Relaxed surfaces of AlVO4 (I-43d)

Miller indices refer to the conventional cell with roughly a = 10.9 Å. A slab's termination, or an adsorbate's site, needn't be the most stable one. Unless it was free, the lattice is the bulk crystal's, which may come from another functional.

A (110) slab (12 Al, 48 O and 12 V atoms), relaxed in r2SCAN:
72
Lattice="9.4389 0 0 -3.1463 8.8991 0 0 0 31.3311" pbc="T T F"
O 5.124 2.355 7.103
V 5.566 2.64 8.588
O 1.343 6.71 8.843
O 7.16 1.894 8.886
O 5.743 4.38 8.86
Al 5.546 6 9.207
O 4.096 6.831 9.185
O 4.426 1.956 9.703
O 6.906 6.889 9.782
V 2.48 6.866 9.935
Al 8.26 1.9 10.139
O -0.083 0.634 10.412
O -0.58 8.746 10.462
Al 4.131 0.641 10.782
V -2.144 8.242 10.766
O 2.276 8.387 10.769
O 2.358 5.556 11.086
O -1.072 3.203 11.235
O 3.954 1.246 12.432
O -2.324 7.806 12.393
Al 2.261 5.093 12.73
V -0.909 3.841 12.838
O 3.444 3.863 13.138
O 0.655 4.427 13.097
O 7.403 5.091 13.061
V 3.867 2.328 13.722
Al 6.994 6.666 13.729
O 2.628 6.456 13.793
O 8.177 2.587 13.92
O 6.92 0.033 14.32
O 5.361 6.661 14.355
O 5.383 2.417 14.511
V 3.802 7.273 14.7
Al 6.945 1.708 14.83
O 2.667 1.801 14.818
O -1.29 7.07 14.978
O 3.43 7.07 16.353
Al 2.225 1.708 16.501
O 7.386 1.801 16.514
V -0.917 7.273 16.632
O 0.663 2.417 16.82
O 2.201 0.033 17.011
O 0.642 6.661 16.976
O 3.458 2.587 17.411
O -2.092 6.456 17.539
V 8.587 2.328 17.609
Al 2.275 6.666 17.602
O -1.276 3.863 18.193
O 5.374 4.427 18.234
O 2.684 5.091 18.27
V 3.811 3.841 18.493
Al 6.98 5.093 18.601
O 8.673 1.246 18.899
O 2.395 7.806 18.938
O 3.648 3.203 20.096
O 7.077 5.556 20.245
Al 8.851 0.641 20.549
V 2.576 8.242 20.565
O -2.443 8.387 20.562
O 4.637 0.634 20.919
O 4.14 8.746 20.869
Al 3.541 1.9 21.192
V -2.239 6.866 21.396
O 2.187 6.889 21.549
O -0.294 1.956 21.628
Al 0.826 6 22.124
O -0.623 6.831 22.146
O 2.44 1.894 22.445
O 1.024 4.38 22.471
O 6.063 6.71 22.488
V 0.846 2.64 22.744
O 0.405 2.355 24.229

A (211) slab (18 Al, 72 O and 18 V atoms), relaxed in r2SCAN with the first 60 atoms held:
108
Lattice="9.4389 0 0 0 15.4137 0 0 0 29.6912" pbc="T T F"
O 7.521 10.838 11.615
O 2.801 12.283 11.615
O 4.374 1.94 11.73
O 9.094 5.766 11.73
O 7.056 2.635 11.919
O 2.336 5.072 11.919
Al 8.652 1.927 12.016
Al 3.933 5.78 12.016
V 8.652 9.634 12.016
V 3.933 13.487 12.016
O 0.763 10.326 12.121
O 5.483 12.795 12.121
O 3.516 9.62 12.337
O 8.235 13.501 12.337
O 0.37 3.175 12.424
O 5.089 4.532 12.424
V 5.506 2.89 12.572
V 0.787 4.817 12.572
O 8.651 0.679 13.242
O 3.932 7.028 13.242
O 8.235 8.941 13.512
O 3.516 14.179 13.512
V 3.933 8.67 13.684
V 8.652 14.45 13.684
O 5.505 2.452 14.215
O 0.786 5.254 14.215
O 5.483 9.108 14.231
O 0.763 14.013 14.231
Al 7.079 8.67 14.797
Al 2.36 14.45 14.797
O 2.801 8.925 14.928
O 7.521 14.196 14.928
O 2.359 0.722 15.265
O 7.078 6.984 15.265
Al 5.506 2.89 15.909
Al 0.787 4.817 15.909
O 1.228 3.131 16.064
O 5.947 4.576 16.064
O 7.521 9.647 16.179
O 2.801 13.473 16.179
O 0.763 10.342 16.369
O 5.483 12.778 16.369
V 2.36 1.927 16.465
V 7.079 5.78 16.465
Al 2.36 9.634 16.465
Al 7.079 13.487 16.465
O 3.909 2.619 16.571
O 8.629 5.088 16.571
O 6.662 1.913 16.786
O 1.943 5.794 16.786
O 3.516 10.882 16.873
O 8.235 12.239 16.873
V 8.652 10.597 17.022
V 3.933 12.524 17.022
O 2.359 8.386 17.691
O 7.078 14.735 17.691
O 1.943 1.234 17.962
O 6.662 6.473 17.962
V 7.079 0.963 18.134
V 2.36 6.743 18.134
O 2.747 10.18 7.288
O 7.467 12.941 7.288
O 0.117 1.597 7.892
O 4.836 6.11 7.892
O 0.546 8.886 8.311
V 1.38 10.236 8.338
V 6.1 12.884 8.338
O 5.266 14.235 8.311
Al 4.034 10.089 8.525
O 5.079 11.483 8.508
O 0.36 11.637 8.508
Al 8.753 13.031 8.525
O 4.95 8.663 8.833
O 0.231 14.458 8.833
V 0.536 0.742 9.147
V 5.255 6.965 9.147
O 2.226 1.206 9.625
O 6.945 6.501 9.625
O 2.626 10.199 9.761
O 7.345 12.921 9.761
O 9.004 1.21 10.508
O 4.285 6.497 10.508
Al 3.534 0.937 10.606
Al 8.253 6.77 10.606
O 8.686 8.407 10.842
O 3.966 14.714 10.842
Al 2.378 10.59 11.442
Al 7.098 12.53 11.442
O 8.644 10.177 18.692
O 3.924 12.943 18.692
O 8.681 1.375 18.824
O 3.961 6.332 18.824
Al 0.726 0.649 19.012
Al 5.446 7.057 19.012
O 5.972 1.16 19.261
O 1.253 6.547 19.261
O 5.812 8.38 19.994
O 1.093 14.74 19.994
Al 8.759 10.748 20.3
Al 4.039 12.373 20.3
O 5.135 11.133 20.578
O 0.416 11.988 20.578
V 5.952 9.675 21.173
V 1.233 13.445 21.173
O 7.652 10.11 21.398
O 2.932 13.01 21.398
O 5.35 9.217 22.55
O 0.63 13.903 22.55

A (211) slab (18 Al, 72 O and 18 V atoms), relaxed in r2SCAN with the first 42 atoms held:
108
Lattice="9.4389 0 0 0 15.4137 0 0 0 27.572" pbc="T T F"
Al 3.933 0.963 11.262
Al 8.652 6.743 11.262
O 9.094 1.218 11.393
O 4.374 6.489 11.393
O 8.651 8.429 11.73
O 3.932 14.691 11.73
Al 2.36 10.597 12.374
Al 7.079 12.524 12.374
O 7.521 10.838 12.529
O 2.801 12.283 12.529
O 4.374 1.94 12.644
O 9.094 5.766 12.644
O 7.056 2.635 12.834
O 2.336 5.072 12.834
Al 8.652 1.927 12.93
Al 3.933 5.78 12.93
V 8.652 9.634 12.93
V 3.933 13.487 12.93
O 0.763 10.326 13.036
O 5.483 12.795 13.036
O 0.37 3.175 13.338
O 5.089 4.532 13.338
O 3.516 9.62 13.251
O 8.235 13.501 13.251
V 5.506 2.89 13.486
V 0.787 4.817 13.486
O 8.651 0.679 14.156
O 3.932 7.028 14.156
O 8.235 8.941 14.427
O 3.516 14.179 14.427
V 3.933 8.67 14.599
V 8.652 14.45 14.599
O 5.505 2.452 15.13
O 0.786 5.254 15.13
O 5.483 9.108 15.146
O 0.763 14.013 15.146
Al 7.079 8.67 15.711
Al 2.36 14.45 15.711
O 2.801 8.925 15.842
O 7.521 14.196 15.842
O 2.359 0.722 16.179
O 7.078 6.984 16.179
O 4.703 0.8 7.35
O 9.422 6.907 7.35
O 4.329 3.409 7.912
O 9.048 4.298 7.912
O 6.963 2.194 8.056
O 2.244 5.513 8.056
Al 8.539 2.73 8.19
Al 3.819 4.976 8.19
O 2.89 10.148 8.224
O 7.609 12.973 8.224
V 5.224 1.932 8.313
V 0.505 5.774 8.313
O 0.302 1.642 8.755
O 5.022 6.065 8.755
O 0.584 9.004 9.216
O 5.303 14.116 9.216
V 1.495 10.291 9.25
V 6.214 12.83 9.25
O 5.263 11.383 9.429
O 0.543 11.737 9.429
Al 4.121 10.088 9.503
Al 8.84 13.033 9.503
O 5.052 8.633 9.823
O 0.333 14.487 9.823
O 4.938 1.542 9.983
O 0.218 6.165 9.983
V 0.681 0.712 10.151
V 5.401 6.995 10.151
O 2.252 1.064 10.671
O 6.972 6.643 10.671
O 2.707 10.194 10.694
O 7.427 12.927 10.694
Al 5.324 2.882 16.821
Al 0.604 4.825 16.821
O 1.053 3.106 16.933
O 5.772 4.601 16.933
O 7.647 9.483 17.114
O 2.928 13.638 17.114
V 2.186 1.9 17.35
V 6.906 5.807 17.35
O 3.703 2.647 17.521
O 8.422 5.06 17.521
Al 2.714 9.689 17.452
Al 7.434 13.432 17.452
O 3.817 11.001 17.613
O 8.536 12.119 17.613
O 6.362 1.86 17.778
O 1.642 5.847 17.778
O 1.041 9.865 17.834
O 5.761 13.255 17.834
V 8.798 10.428 18.05
V 4.078 12.693 18.05
O 3.381 8.258 18.444
O 8.1 14.862 18.444
O 1.492 1.012 18.716
O 6.212 6.695 18.716
Al 9.359 0.497 19.067
V 6.816 0.806 19.053
V 2.097 6.901 19.053
Al 4.64 7.21 19.067
O 8.407 10.241 19.574
O 3.687 12.879 19.574
O 8.214 1.476 19.9
O 3.495 6.231 19.9
O 5.639 0.442 20.025
O 0.92 7.265 20.025
